Relaxed structures from a DFT study of these cases:
- the reaction tBuCOOH → C5H9O2* + H* (by C-H scission; tBuCOOH = pivalic acid) on bare Ru(0001)
- the reaction tBuCOOH → O2CtBu* + H* (by O-H scission; tBuCOOH = pivalic acid) on bare Ru(0001)
- pivalic acid adsorbed on bare Ru(0001)

They can include metastable forms and reference structures, such as a clean host or a free molecule. Learned potentials proposed many of the starting structures, and made any amorphous part.

A slab (C5H10O2Ru64), relaxed in r2SCAN+rVV10 with the first 32 atoms held:
81
Lattice="10.788 0 0 -5.394 9.3427 0 0 0 27.5" pbc="T T F"
Ru 0 1.557 6
Ru 2.697 1.557 6
Ru 5.394 1.557 6
Ru 8.091 1.557 6
Ru -1.348 3.893 6
Ru 1.348 3.893 6
Ru 4.045 3.893 6
Ru 6.743 3.893 6
Ru -2.697 6.228 6
Ru 0 6.228 6
Ru 2.697 6.228 6
Ru 5.394 6.228 6
Ru -4.045 8.564 6
Ru -1.348 8.564 6
Ru 1.348 8.564 6
Ru 4.045 8.564 6
Ru 1.348 0.779 8.126
Ru 4.045 0.779 8.126
Ru 6.743 0.779 8.126
Ru 9.44 0.779 8.126
Ru 0 3.114 8.126
Ru 2.697 3.114 8.126
Ru 5.394 3.114 8.126
Ru 8.091 3.114 8.126
Ru -1.348 5.45 8.126
Ru 1.348 5.45 8.126
Ru 4.045 5.45 8.126
Ru 6.743 5.45 8.126
Ru -2.697 7.786 8.126
Ru 0 7.786 8.126
Ru 2.697 7.786 8.126
Ru 5.394 7.786 8.126
Ru 1.349 3.893 10.242
Ru 6.739 3.895 10.249
Ru -1.35 8.565 10.248
Ru 4.045 8.564 10.244
Ru -0.006 1.559 10.263
Ru 2.692 1.558 10.253
Ru 5.39 1.557 10.26
Ru 8.091 1.558 10.254
Ru -1.35 3.894 10.253
Ru 4.043 3.894 10.257
Ru -2.699 6.232 10.259
Ru 0 6.232 10.253
Ru 2.694 6.23 10.254
Ru 5.392 6.23 10.257
Ru -4.05 8.566 10.254
Ru 1.346 8.563 10.254
Ru 1.346 0.781 12.348
Ru 4.069 0.79 12.294
Ru 6.747 0.779 12.305
Ru 9.405 0.778 12.3
Ru -0.018 3.144 12.296
Ru 2.71 3.14 12.296
Ru 5.389 3.115 12.303
Ru 8.092 3.112 12.305
Ru 1.343 5.443 12.307
Ru -1.346 5.45 12.304
Ru 4.041 5.455 12.306
Ru 6.738 5.455 12.304
Ru -2.694 7.759 12.294
Ru -0.005 7.789 12.305
Ru 2.7 7.793 12.306
Ru 5.38 7.767 12.299
O 1.739 0.738 14.444
H -0.347 1.775 14.414
C 1.188 1.28 15.411
O -0.001 1.823 15.356
H 3.249 2.905 15.786
H 3.728 0.45 16.025
H 1.805 3.619 16.527
C 2.562 2.841 16.635
C 1.92 1.44 16.722
C 3.009 0.375 16.84
H -2.811 8.713 16.826
H 3.129 3.026 17.549
H 3.541 0.51 17.784
H 0.189 2.145 17.84
H 0.453 0.4 17.945
C 0.951 1.37 17.903
H 1.51 1.506 18.83

A slab (C5H10O2Ru64), relaxed in r2SCAN+rVV10 with the first 32 atoms held:
81
Lattice="10.788 0 0 -5.394 9.3427 0 0 0 27.5" pbc="T T F"
Ru 0 1.557 6
Ru 2.697 1.557 6
Ru 5.394 1.557 6
Ru 8.091 1.557 6
Ru -1.348 3.893 6
Ru 1.348 3.893 6
Ru 4.045 3.893 6
Ru 6.743 3.893 6
Ru -2.697 6.228 6
Ru 0 6.228 6
Ru 2.697 6.228 6
Ru 5.394 6.228 6
Ru -4.045 8.564 6
Ru -1.348 8.564 6
Ru 1.348 8.564 6
Ru 4.045 8.564 6
Ru 1.348 0.779 8.126
Ru 4.045 0.779 8.126
Ru 6.743 0.779 8.126
Ru 9.44 0.779 8.126
Ru 0 3.114 8.126
Ru 2.697 3.114 8.126
Ru 5.394 3.114 8.126
Ru 8.091 3.114 8.126
Ru -1.348 5.45 8.126
Ru 1.348 5.45 8.126
Ru 4.045 5.45 8.126
Ru 6.743 5.45 8.126
Ru -2.697 7.786 8.126
Ru 0 7.786 8.126
Ru 2.697 7.786 8.126
Ru 5.394 7.786 8.126
Ru 1.347 3.894 10.248
Ru 6.742 3.892 10.243
Ru -1.348 8.565 10.243
Ru 4.043 8.566 10.249
Ru -0.001 1.561 10.26
Ru 2.697 1.56 10.254
Ru 5.391 1.559 10.254
Ru 8.089 1.558 10.257
Ru -1.352 3.896 10.253
Ru 4.043 3.892 10.253
Ru -2.702 6.232 10.262
Ru -0.004 6.231 10.254
Ru 2.693 6.228 10.259
Ru 5.393 6.23 10.254
Ru -4.047 8.565 10.254
Ru 1.346 8.566 10.257
Ru 1.351 0.776 12.304
Ru 4.04 0.771 12.306
Ru 6.736 0.782 12.306
Ru 9.436 0.784 12.303
Ru 0.002 3.086 12.295
Ru 2.692 3.117 12.305
Ru 5.398 3.123 12.306
Ru 8.076 3.093 12.297
Ru 4.047 5.448 12.304
Ru 6.708 5.449 12.298
Ru -1.352 5.452 12.349
Ru 1.374 5.462 12.295
Ru -2.712 7.816 12.298
Ru 0.011 7.808 12.297
Ru 2.691 7.786 12.303
Ru 5.396 7.785 12.305
O -1.061 5.235 14.447
H -3.062 6.431 14.399
C -1.729 5.561 15.435
O -2.845 6.243 15.362
H 0.053 3.602 16.156
H 0.816 5.175 16.384
H 8.358 3.284 16.678
C 0.062 4.495 16.783
C -1.313 5.155 16.83
C -2.369 4.156 17.334
H 7.433 4.618 17.39
H -0.566 7.131 17.362
C -1.288 6.398 17.727
H 0.356 4.206 17.793
H -2.267 6.873 17.777
H -2.085 3.813 18.331
H -0.992 6.102 18.735

A slab (C5H10O2Ru64), relaxed in r2SCAN+rVV10 with the first 32 atoms held:
81
Lattice="10.788 0 0 -5.394 9.3427 0 0 0 27.5" pbc="T T F"
Ru 0 1.557 6
Ru 2.697 1.557 6
Ru 5.394 1.557 6
Ru 8.091 1.557 6
Ru -1.348 3.893 6
Ru 1.348 3.893 6
Ru 4.045 3.893 6
Ru 6.743 3.893 6
Ru -2.697 6.228 6
Ru 0 6.228 6
Ru 2.697 6.228 6
Ru 5.394 6.228 6
Ru -4.045 8.564 6
Ru -1.348 8.564 6
Ru 1.348 8.564 6
Ru 4.045 8.564 6
Ru 1.348 0.779 8.126
Ru 4.045 0.779 8.126
Ru 6.743 0.779 8.126
Ru 9.44 0.779 8.126
Ru 0 3.114 8.126
Ru 2.697 3.114 8.126
Ru 5.394 3.114 8.126
Ru 8.091 3.114 8.126
Ru -1.348 5.45 8.126
Ru 1.348 5.45 8.126
Ru 4.045 5.45 8.126
Ru 6.743 5.45 8.126
Ru -2.697 7.786 8.126
Ru 0 7.786 8.126
Ru 2.697 7.786 8.126
Ru 5.394 7.786 8.126
Ru -0.004 1.558 10.243
Ru 5.393 1.559 10.25
Ru -2.7 6.228 10.244
Ru 2.695 6.23 10.247
Ru 2.695 1.559 10.254
Ru 8.09 1.557 10.257
Ru -1.349 3.895 10.255
Ru 1.345 3.895 10.253
Ru 4.042 3.896 10.259
Ru 6.74 3.895 10.257
Ru -0.002 6.228 10.253
Ru 5.395 6.231 10.253
Ru -4.045 8.566 10.261
Ru -1.352 8.566 10.254
Ru 1.349 8.564 10.26
Ru 4.045 8.567 10.253
Ru 1.358 0.808 12.298
Ru 4.038 0.779 12.305
Ru 6.742 0.779 12.304
Ru 9.423 0.803 12.298
Ru -0.001 3.107 12.307
Ru 2.687 3.113 12.305
Ru 5.39 3.12 12.304
Ru 8.091 3.118 12.306
Ru 4.037 5.422 12.294
Ru 6.752 5.429 12.297
Ru -1.358 5.458 12.307
Ru 1.348 5.454 12.304
Ru -2.67 7.785 12.298
Ru -0.01 7.784 12.305
Ru 2.665 7.798 12.294
Ru 5.391 7.787 12.348
O 5.056 7.604 14.441
H -3.717 8.772 14.409
C 5.674 8 15.436
O -3.979 8.648 15.372
H 3.154 7.174 16.132
H 4.276 5.838 16.394
H 9.25 0.224 16.643
C 3.956 6.81 16.775
C 5.121 7.796 16.827
H 0.058 0.549 17.346
C 4.632 9.175 17.305
H 6.623 6.324 17.393
C 6.232 7.279 17.748
H 3.558 6.673 17.782
H -3.731 7.987 17.813
H 4.208 9.071 18.305
H 5.821 7.127 18.748

A slab (C5H10O2Ru64), relaxed in r2SCAN+rVV10 with the first 32 atoms held:
81
Lattice="10.788 0 0 -5.394 9.3427 0 0 0 27.5" pbc="T T F"
Ru 0 1.557 6
Ru 2.697 1.557 6
Ru 5.394 1.557 6
Ru 8.091 1.557 6
Ru -1.348 3.893 6
Ru 1.348 3.893 6
Ru 4.045 3.893 6
Ru 6.743 3.893 6
Ru -2.697 6.228 6
Ru 0 6.228 6
Ru 2.697 6.228 6
Ru 5.394 6.228 6
Ru -4.045 8.564 6
Ru -1.348 8.564 6
Ru 1.348 8.564 6
Ru 4.045 8.564 6
Ru 1.348 0.779 8.126
Ru 4.045 0.779 8.126
Ru 6.743 0.779 8.126
Ru 9.44 0.779 8.126
Ru 0 3.114 8.126
Ru 2.697 3.114 8.126
Ru 5.394 3.114 8.126
Ru 8.091 3.114 8.126
Ru -1.348 5.45 8.126
Ru 1.348 5.45 8.126
Ru 4.045 5.45 8.126
Ru 6.743 5.45 8.126
Ru -2.697 7.786 8.126
Ru 0 7.786 8.126
Ru 2.697 7.786 8.126
Ru 5.394 7.786 8.126
Ru -0.012 1.564 10.246
Ru 2.692 1.558 10.234
Ru 5.404 1.566 10.228
Ru -4.051 8.563 10.248
Ru -1.345 8.556 10.231
Ru 8.093 1.554 10.256
Ru -1.348 3.897 10.262
Ru 1.354 3.896 10.27
Ru 4.043 3.894 10.26
Ru 6.747 3.905 10.258
Ru -2.698 6.234 10.277
Ru 0.002 6.226 10.264
Ru 2.693 6.227 10.25
Ru 5.392 6.226 10.258
Ru 1.346 8.566 10.258
Ru 4.041 8.567 10.251
Ru 1.34 0.723 12.304
Ru 4.064 0.795 12.282
Ru 6.757 0.786 12.298
Ru 9.428 0.783 12.299
Ru -0.03 3.134 12.298
Ru 2.705 3.092 12.344
Ru 5.425 3.14 12.291
Ru 8.096 3.113 12.303
Ru -1.34 5.424 12.306
Ru 6.736 5.446 12.309
Ru 1.344 5.461 12.313
Ru 4.042 5.459 12.304
Ru -2.739 7.819 12.332
Ru 0.012 7.774 12.312
Ru 2.697 7.782 12.305
Ru 5.349 7.755 12.296
O 2.23 0.138 14.117
C 3.348 0.92 14.263
O 2.91 2.336 14.434
H -0.083 8.263 14.536
H 6.13 1.221 14.785
H 2.037 2.311 14.859
H -1.629 7.733 15.266
C -0.778 8.404 15.388
C 4.193 0.524 15.495
C 5.432 1.407 15.613
H 5.176 2.468 15.601
H -0.218 8.106 16.278
H 5.961 1.186 16.543
H 2.395 0.117 16.66
C 3.318 0.692 16.75
H 3.071 1.742 16.919
H 3.861 0.337 17.628

A slab (C5H10O2Ru64), relaxed in r2SCAN+rVV10 with the first 32 atoms held:
81
Lattice="10.788 0 0 -5.394 9.3427 0 0 0 27.5" pbc="T T F"
Ru 0 1.557 6
Ru 2.697 1.557 6
Ru 5.394 1.557 6
Ru 8.091 1.557 6
Ru -1.348 3.893 6
Ru 1.348 3.893 6
Ru 4.045 3.893 6
Ru 6.743 3.893 6
Ru -2.697 6.228 6
Ru 0 6.228 6
Ru 2.697 6.228 6
Ru 5.394 6.228 6
Ru -4.045 8.564 6
Ru -1.348 8.564 6
Ru 1.348 8.564 6
Ru 4.045 8.564 6
Ru 1.348 0.779 8.126
Ru 4.045 0.779 8.126
Ru 6.743 0.779 8.126
Ru 9.44 0.779 8.126
Ru 0 3.114 8.126
Ru 2.697 3.114 8.126
Ru 5.394 3.114 8.126
Ru 8.091 3.114 8.126
Ru -1.348 5.45 8.126
Ru 1.348 5.45 8.126
Ru 4.045 5.45 8.126
Ru 6.743 5.45 8.126
Ru -2.697 7.786 8.126
Ru 0 7.786 8.126
Ru 2.697 7.786 8.126
Ru 5.394 7.786 8.126
Ru 2.695 1.56 10.25
Ru 5.392 1.559 10.249
Ru 8.089 1.559 10.249
Ru -2.699 6.229 10.248
Ru 2.696 6.23 10.248
Ru -0.002 1.556 10.25
Ru -1.35 3.895 10.253
Ru 1.346 3.894 10.254
Ru 4.042 3.895 10.26
Ru 6.741 3.896 10.259
Ru -0.003 6.228 10.253
Ru 5.393 6.231 10.253
Ru -4.048 8.567 10.256
Ru -1.352 8.564 10.257
Ru 1.348 8.564 10.257
Ru 4.043 8.568 10.256
Ru 1.359 0.8 12.299
Ru 4.036 0.778 12.303
Ru 6.745 0.778 12.302
Ru 9.423 0.803 12.299
Ru -0.004 3.107 12.309
Ru 2.687 3.111 12.306
Ru 5.39 3.119 12.303
Ru 8.094 3.113 12.305
Ru 4.032 5.423 12.295
Ru 6.75 5.424 12.296
Ru -1.355 5.454 12.306
Ru 1.348 5.455 12.305
Ru -2.675 7.794 12.295
Ru -0.004 7.783 12.305
Ru 2.665 7.794 12.296
Ru 5.39 7.783 12.35
H -0.007 0.391 14.42
O 5.361 7.403 14.443
O -0.022 0.099 15.381
C 5.364 8.134 15.441
H 5.743 5.51 16.13
H 4.043 5.914 16.364
H -3.231 7.206 16.667
C 5.048 6.06 16.764
C 5.406 7.544 16.83
C -3.934 7.721 17.325
H 3.411 8.224 17.374
H -3.66 8.775 17.374
C 4.435 8.299 17.744
H 10.091 0.01 17.819
H 5.084 5.638 17.77
H -3.847 7.29 18.324
H 4.47 7.858 18.741

A slab (C5H10O2Ru64), relaxed in r2SCAN+rVV10 with the first 32 atoms held:
81
Lattice="10.788 0 0 -5.394 9.3427 0 0 0 27.5" pbc="T T F"
Ru 0 1.557 6
Ru 2.697 1.557 6
Ru 5.394 1.557 6
Ru 8.091 1.557 6
Ru -1.348 3.893 6
Ru 1.348 3.893 6
Ru 4.045 3.893 6
Ru 6.743 3.893 6
Ru -2.697 6.228 6
Ru 0 6.228 6
Ru 2.697 6.228 6
Ru 5.394 6.228 6
Ru -4.045 8.564 6
Ru -1.348 8.564 6
Ru 1.348 8.564 6
Ru 4.045 8.564 6
Ru 1.348 0.779 8.126
Ru 4.045 0.779 8.126
Ru 6.743 0.779 8.126
Ru 9.44 0.779 8.126
Ru 0 3.114 8.126
Ru 2.697 3.114 8.126
Ru 5.394 3.114 8.126
Ru 8.091 3.114 8.126
Ru -1.348 5.45 8.126
Ru 1.348 5.45 8.126
Ru 4.045 5.45 8.126
Ru 6.743 5.45 8.126
Ru -2.697 7.786 8.126
Ru 0 7.786 8.126
Ru 2.697 7.786 8.126
Ru 5.394 7.786 8.126
Ru 1.349 3.894 10.244
Ru 6.739 3.895 10.249
Ru -1.351 8.566 10.248
Ru 4.045 8.564 10.243
Ru -0.004 1.563 10.262
Ru 2.693 1.561 10.254
Ru 5.39 1.557 10.259
Ru 8.09 1.558 10.254
Ru -1.349 3.893 10.254
Ru 4.044 3.893 10.256
Ru -2.698 6.233 10.26
Ru 0 6.231 10.254
Ru 2.694 6.23 10.253
Ru 5.392 6.23 10.256
Ru -4.049 8.568 10.252
Ru 1.346 8.563 10.253
Ru 1.347 0.781 12.348
Ru 4.071 0.79 12.294
Ru 6.743 0.777 12.305
Ru 9.404 0.781 12.296
Ru -0.015 3.144 12.301
Ru 2.705 3.136 12.299
Ru 5.389 3.115 12.304
Ru 8.092 3.113 12.305
Ru -1.346 5.447 12.306
Ru 1.344 5.443 12.307
Ru 4.038 5.451 12.304
Ru 6.738 5.456 12.303
Ru -2.696 7.759 12.295
Ru -0.005 7.79 12.305
Ru 2.699 7.793 12.307
Ru 5.379 7.759 12.295
O 1.576 0.427 14.439
H -0.363 1.712 14.434
C 0.802 0.566 15.395
O -0.258 1.334 15.358
H 5.798 7.297 15.535
H -2.627 8.084 15.926
H 4.434 8.136 16.293
C 5.48 7.853 16.422
C -4.415 9.092 16.651
C -2.956 8.663 16.79
H 3.096 0.186 16.888
H 5.562 7.194 17.287
H -2.848 8.045 17.682
H 10.253 0.812 17.8
C 0.51 0.52 17.885
H 1.109 1.42 18.038
H -4.771 9.227 18.764

A slab (C5H10O2Ru64), relaxed in r2SCAN+rVV10 with the first 32 atoms held:
81
Lattice="10.788 0 0 -5.394 9.3427 0 0 0 27.5" pbc="T T F"
Ru 0 1.557 6
Ru 2.697 1.557 6
Ru 5.394 1.557 6
Ru 8.091 1.557 6
Ru -1.348 3.893 6
Ru 1.348 3.893 6
Ru 4.045 3.893 6
Ru 6.743 3.893 6
Ru -2.697 6.228 6
Ru 0 6.228 6
Ru 2.697 6.228 6
Ru 5.394 6.228 6
Ru -4.045 8.564 6
Ru -1.348 8.564 6
Ru 1.348 8.564 6
Ru 4.045 8.564 6
Ru 1.348 0.779 8.126
Ru 4.045 0.779 8.126
Ru 6.743 0.779 8.126
Ru 9.44 0.779 8.126
Ru 0 3.114 8.126
Ru 2.697 3.114 8.126
Ru 5.394 3.114 8.126
Ru 8.091 3.114 8.126
Ru -1.348 5.45 8.126
Ru 1.348 5.45 8.126
Ru 4.045 5.45 8.126
Ru 6.743 5.45 8.126
Ru -2.697 7.786 8.126
Ru 0 7.786 8.126
Ru 2.697 7.786 8.126
Ru 5.394 7.786 8.126
Ru 5.397 1.557 10.25
Ru 1.345 8.565 10.248
Ru 4.045 8.566 10.248
Ru 2.694 1.55 10.254
Ru -0.008 1.558 10.25
Ru 8.089 1.556 10.259
Ru -1.348 3.896 10.253
Ru 1.347 3.893 10.255
Ru 4.042 3.895 10.255
Ru 6.737 3.897 10.252
Ru -2.7 6.226 10.262
Ru -0.005 6.235 10.251
Ru 2.695 6.232 10.258
Ru 5.394 6.235 10.25
Ru -4.051 8.567 10.255
Ru -1.345 8.568 10.256
Ru 1.347 0.784 12.325
Ru 4.041 0.785 12.327
Ru 6.762 0.782 12.296
Ru 9.411 0.781 12.296
Ru -0.028 3.127 12.293
Ru 2.692 3.143 12.297
Ru 5.418 3.125 12.292
Ru 8.086 3.115 12.298
Ru -1.348 5.449 12.304
Ru 6.734 5.449 12.303
Ru 1.329 5.462 12.324
Ru 4.058 5.465 12.325
Ru -2.7 7.737 12.287
Ru 0.008 7.77 12.299
Ru 2.695 7.8 12.307
Ru 5.381 7.769 12.299
H 2.695 4.674 13.398
O 1.572 0.813 14.392
O 3.815 0.825 14.399
C 2.693 0.827 14.985
C 2.661 0.842 16.506
H 0.813 1.993 16.554
H 2.278 2.987 16.591
H -2.85 8.01 16.635
H -4.426 8.816 16.554
H 4.578 1.837 16.747
H 4.68 0.076 16.764
C 1.829 2.055 16.944
C -3.417 8.886 16.959
C 4.074 0.927 17.076
H 1.786 2.09 18.034
H -3.474 8.87 18.05
H 4.022 0.936 18.166

A slab (C5H10O2Ru64), relaxed in r2SCAN+rVV10 with the first 32 atoms held:
81
Lattice="10.788 0 0 -5.394 9.3427 0 0 0 27.5" pbc="T T F"
Ru 0 1.557 6
Ru 2.697 1.557 6
Ru 5.394 1.557 6
Ru 8.091 1.557 6
Ru -1.348 3.893 6
Ru 1.348 3.893 6
Ru 4.045 3.893 6
Ru 6.743 3.893 6
Ru -2.697 6.228 6
Ru 0 6.228 6
Ru 2.697 6.228 6
Ru 5.394 6.228 6
Ru -4.045 8.564 6
Ru -1.348 8.564 6
Ru 1.348 8.564 6
Ru 4.045 8.564 6
Ru 1.348 0.779 8.126
Ru 4.045 0.779 8.126
Ru 6.743 0.779 8.126
Ru 9.44 0.779 8.126
Ru 0 3.114 8.126
Ru 2.697 3.114 8.126
Ru 5.394 3.114 8.126
Ru 8.091 3.114 8.126
Ru -1.348 5.45 8.126
Ru 1.348 5.45 8.126
Ru 4.045 5.45 8.126
Ru 6.743 5.45 8.126
Ru -2.697 7.786 8.126
Ru 0 7.786 8.126
Ru 2.697 7.786 8.126
Ru 5.394 7.786 8.126
Ru -1.351 3.89 10.246
Ru 6.742 3.892 10.249
Ru -4.052 8.564 10.246
Ru -1.354 8.561 10.247
Ru 1.337 8.561 10.212
Ru -0.004 1.561 10.26
Ru 2.695 1.564 10.256
Ru 5.395 1.558 10.261
Ru 8.085 1.561 10.263
Ru 1.348 3.888 10.259
Ru 4.045 3.896 10.253
Ru -2.694 6.23 10.255
Ru -0.011 6.229 10.258
Ru 2.7 6.225 10.255
Ru 5.39 6.23 10.251
Ru 4.053 8.564 10.253
Ru 1.346 0.782 12.302
Ru 4.015 0.809 12.297
Ru 6.73 0.775 12.325
Ru 9.468 0.801 12.295
Ru -0.01 3.099 12.299
Ru 2.706 3.099 12.3
Ru 5.385 3.129 12.3
Ru 8.097 3.133 12.302
Ru -1.38 5.428 12.314
Ru 1.356 5.433 12.328
Ru 4.071 5.438 12.293
Ru 6.729 5.446 12.305
Ru -2.717 7.794 12.313
Ru 2.695 7.786 12.3
Ru 5.411 7.785 12.298
Ru 0.034 7.813 12.371
H -1.334 7.016 13.355
H 2.381 7.99 14.109
C 1.264 8.346 14.054
H 6.782 0.122 14.253
O 1.341 5.588 14.699
H 1.099 4.657 14.858
H -1.302 8.503 15.171
C 0.412 6.352 15.398
C 0.751 7.832 15.43
H 5.174 0.342 15.927
C -0.476 8.624 15.873
O -0.48 5.819 15.99
H 2.757 7.41 16.205
C 1.87 7.981 16.485
H 2.145 9.035 16.561
H -0.807 8.29 16.856
H 1.525 7.642 17.463
